Relaxed surfaces of PtSbS (P213)

Miller indices refer to the conventional cell with roughly a = 6.2 Å. A slab's termination, or an adsorbate's site, needn't be the most stable one. Unless it was free, the lattice is the bulk crystal's, which may come from another functional.

A (100) slab (8 Pt, 8 S and 8 Sb atoms), relaxed in r2SCAN+rVV10:
24
Lattice="6.2171 0 0 0 6.2171 0 0 0 25.1277" pbc="T T F"
Sb 0.75 5.273 7.049
S 2.289 2.211 7.285
Pt 0.087 2.907 8.003
Pt 3.079 6.163 7.953
S 5.535 0.607 8.483
Sb 3.855 3.752 8.471
Sb 2.374 0.848 10.282
S 0.78 4.019 10.399
Pt 6.202 0.076 11.029
Pt 3.071 3.296 11.046
Sb 5.49 2.506 11.693
S 3.842 5.641 11.777
S 2.375 2.533 13.35
Sb 0.727 5.614 13.435
Pt 3.146 0.187 14.082
Pt 0.015 3.184 14.098
S 5.437 0.911 14.728
Sb 3.843 3.957 14.845
S 0.682 3.715 16.645
Sb 2.363 0.644 16.656
Pt 6.13 6.015 17.125
Pt 3.139 3.055 17.174
S 3.929 5.32 17.843
Sb 5.467 2.164 18.078
